Relaxed surfaces of CaSrNi2B2N2 (Pmma)

Miller indices refer to the conventional cell with roughly a = 5.1 Å, b = 5.1 Å, c = 7.6 Å. A slab's termination, or an adsorbate's site, needn't be the most stable one. Unless it was free, the lattice is the bulk crystal's, which may come from another functional.

A (001) slab (8 B, 4 Ca, 8 N, 8 Ni and 4 Sr atoms), relaxed in r2SCAN+rVV10:
32
Lattice="5.0849 0 0 0 5.0916 0 0 0 28.1642" pbc="T T F"
Sr 1.271 2.546 7.512
N 1.271 0 7.787
N 3.814 2.546 7.799
Ca 3.814 0 7.864
B 1.271 0 9.171
B 3.814 2.546 9.184
Ni 0.001 1.265 10.274
Ni 2.542 1.265 10.274
Ni 0.001 3.827 10.274
Ni 2.542 3.827 10.274
B 3.814 0 11.418
B 1.271 2.546 11.358
N 1.271 2.546 12.739
Ca 1.271 0 12.821
N 3.814 0 12.811
Sr 3.814 2.546 12.849
Ca 3.814 0 15.343
Sr 1.271 2.546 15.315
N 1.271 0 15.353
N 3.814 2.546 15.425
B 1.271 0 16.746
B 3.814 2.546 16.806
Ni 2.543 1.265 17.89
Ni 5.084 1.265 17.89
Ni 2.543 3.827 17.89
Ni 5.084 3.827 17.89
B 3.814 0 18.993
B 1.271 2.546 18.98
Ca 1.271 0 20.3
N 3.814 0 20.378
N 1.271 2.546 20.365
Sr 3.814 2.546 20.652

A (001) slab with B2Ca2Ni4Sr2 beyond the crystal's formula (14 B, 8 Ca, 12 N, 16 Ni and 8 Sr atoms), relaxed in r2SCAN+rVV10:
58
Lattice="7.1958 0 0 0.0095 7.1958 0 0 0 28.1642" pbc="T T F"
Sr 2.696 0.921 7.65
Sr 6.305 4.478 7.651
N 4.5 2.699 7.846
N 4.505 6.298 7.828
Ca 6.106 0.9 7.916
Ca 2.896 4.499 7.916
B 4.505 6.297 9.241
B 4.5 2.699 9.265
B 0.908 6.298 9.48
Ni 0.887 0.909 10.228
Ni 0.922 4.489 10.222
Ni 4.497 0.9 10.313
Ni 2.708 2.713 10.304
Ni 6.293 2.681 10.302
Ni 4.503 4.498 10.31
Ni 2.706 6.294 10.26
Ni 6.306 6.302 10.259
B 2.647 0.928 11.346
B 6.355 4.469 11.332
B 6.333 0.926 11.417
B 2.669 4.472 11.413
N 2.706 0.903 12.732
N 6.295 4.495 12.717
N 6.294 0.899 12.812
Ca 4.499 2.697 12.824
N 2.708 4.498 12.808
Ca 0.909 6.298 12.811
Sr 0.903 2.699 12.884
Sr 4.505 6.297 12.857
Sr 2.7 0.899 15.307
Ca 2.707 4.498 15.34
Sr 6.302 4.497 15.281
Ca 6.296 0.898 15.353
N 0.911 2.701 15.447
N 4.498 2.698 15.357
N 0.912 6.296 15.352
N 4.499 6.293 15.433
B 0.873 6.27 16.747
B 0.85 2.726 16.832
B 4.536 2.724 16.751
B 4.558 6.268 16.819
Ni 0.9 0.893 17.905
Ni 4.5 0.902 17.904
Ni 2.702 2.698 17.854
Ni 6.284 2.706 17.942
Ni 0.913 4.515 17.862
Ni 4.497 4.483 17.86
Ni 2.708 6.296 17.851
Ni 6.319 6.287 17.937
B 6.297 0.898 18.684
B 2.7 0.898 18.923
B 2.705 4.497 18.9
Ca 4.309 2.697 20.248
Ca 1.1 6.296 20.248
N 2.7 0.898 20.337
N 2.705 4.497 20.318
Sr 0.9 2.718 20.513
Sr 4.51 6.275 20.514

A (001) slab with B2CaNi2Sr beyond the crystal's formula (16 B, 8 Ca, 14 N, 16 Ni and 8 Sr atoms), relaxed in r2SCAN+rVV10:
62
Lattice="7.1958 0 0 0.0095 7.1958 0 0 0 28.1642" pbc="T T F"
Sr 2.703 0.896 7.519
Sr 6.299 4.501 7.52
N 4.501 2.699 7.755
N 0.907 6.297 7.755
N 4.506 6.296 7.794
Ca 6.214 0.815 7.852
Ca 2.789 4.581 7.852
B 4.501 2.699 9.145
B 0.908 6.296 9.145
B 4.506 6.296 9.201
B 0.903 2.699 9.459
Ni 0.896 0.89 10.225
Ni 2.711 2.703 10.225
Ni 6.291 2.694 10.225
Ni 0.91 4.507 10.225
Ni 4.502 0.906 10.274
Ni 4.5 4.491 10.275
Ni 2.7 6.293 10.274
Ni 6.311 6.3 10.275
B 2.692 0.907 11.356
B 6.3 0.902 11.417
B 2.702 4.495 11.417
B 6.31 4.49 11.356
N 2.702 0.897 12.738
N 6.3 4.5 12.737
N 6.296 0.898 12.809
Ca 4.501 2.698 12.823
N 2.706 4.499 12.809
Ca 0.908 6.297 12.823
Sr 0.903 2.698 12.857
Sr 4.506 6.296 12.859
Sr 2.7 0.899 15.305
Ca 6.297 0.899 15.341
Ca 2.705 4.498 15.341
Sr 6.302 4.498 15.307
N 0.905 2.696 15.427
N 4.5 2.697 15.355
N 0.909 6.298 15.355
N 4.503 6.299 15.427
B 4.504 2.701 16.748
B 0.905 6.294 16.748
B 0.896 2.706 16.809
B 4.513 6.289 16.809
Ni 0.894 0.896 17.889
Ni 4.505 0.903 17.89
Ni 2.706 2.705 17.889
Ni 6.296 2.689 17.939
Ni 0.915 4.502 17.939
Ni 4.494 4.493 17.939
Ni 2.703 6.29 17.89
Ni 6.309 6.305 17.939
B 6.302 4.497 18.705
B 2.7 0.9 18.963
B 6.298 0.899 19.02
B 2.704 4.497 19.02
Ca 4.417 2.615 20.312
Ca 0.992 6.38 20.312
N 2.7 0.9 20.371
N 6.298 0.899 20.409
N 2.705 4.497 20.409
Sr 0.906 2.695 20.644
Sr 4.503 6.299 20.645
